Relaxed structures: Fm-3m Ag(100) on Fm-3m LaP(100)

2 cells of Ag(100) on 1 of LaP(100), with [010] along [011]; the film is strained by +4.8% and +4.8% in the plane and −6.9% along its normal. The learned potential PET-MAD placed the film on the substrate, for up to three pairs of terminations. DFT then relaxed up to 6 Å on each side of the interface, with the rest of the substrate held and the rest of the film rigid, and the same atoms of each slab alone.

The interface (Ag12La8P8), relaxed in r2SCAN+rVV10:
28
Lattice="4.2778 0 0 0 4.2778 0 0 0 46.08" pbc="T T F"
P 4.277 0.009 6.646
La 2.141 2.151 6.697
La 0.003 0.008 9.64
P 2.133 2.144 9.608
P 0 0 12.621
La 2.139 2.139 12.621
La 0 0 15.645
P 2.139 2.139 15.645
P 0 0 18.67
La 2.139 2.139 18.67
La 0 0 21.695
P 2.139 2.139 21.695
La 2.141 2.138 24.656
P 0.002 4.277 24.718
La 0.004 0.001 27.579
P 2.142 2.136 27.983
Ag 2.153 0.031 30.057
Ag 0.018 2.16 30.057
Ag 0.015 0.022 31.932
Ag 2.157 2.169 31.961
Ag 2.155 0.029 33.804
Ag 0.018 2.164 33.804
Ag 0.018 0.027 35.687
Ag 2.157 2.166 35.687
Ag 2.154 0.026 37.6
Ag 0.015 2.165 37.6
Ag 0.013 0.027 39.456
Ag 2.152 2.166 39.456

The strained slab of Fm-3m Ag(100) alone (Ag12), relaxed in r2SCAN+rVV10:
12
Lattice="4.2778 0 0 0 4.2778 0 0 0 23.04" pbc="T T F"
Ag 2.159 0.025 6.815
Ag 0.021 2.164 6.815
Ag 0.021 0.025 8.666
Ag 2.16 2.164 8.666
Ag 2.16 0.024 10.541
Ag 0.021 2.163 10.541
Ag 0.022 0.024 12.465
Ag 2.161 2.163 12.465
Ag 2.158 0.023 14.377
Ag 0.019 2.162 14.377
Ag 0.017 0.024 16.234
Ag 2.156 2.163 16.234
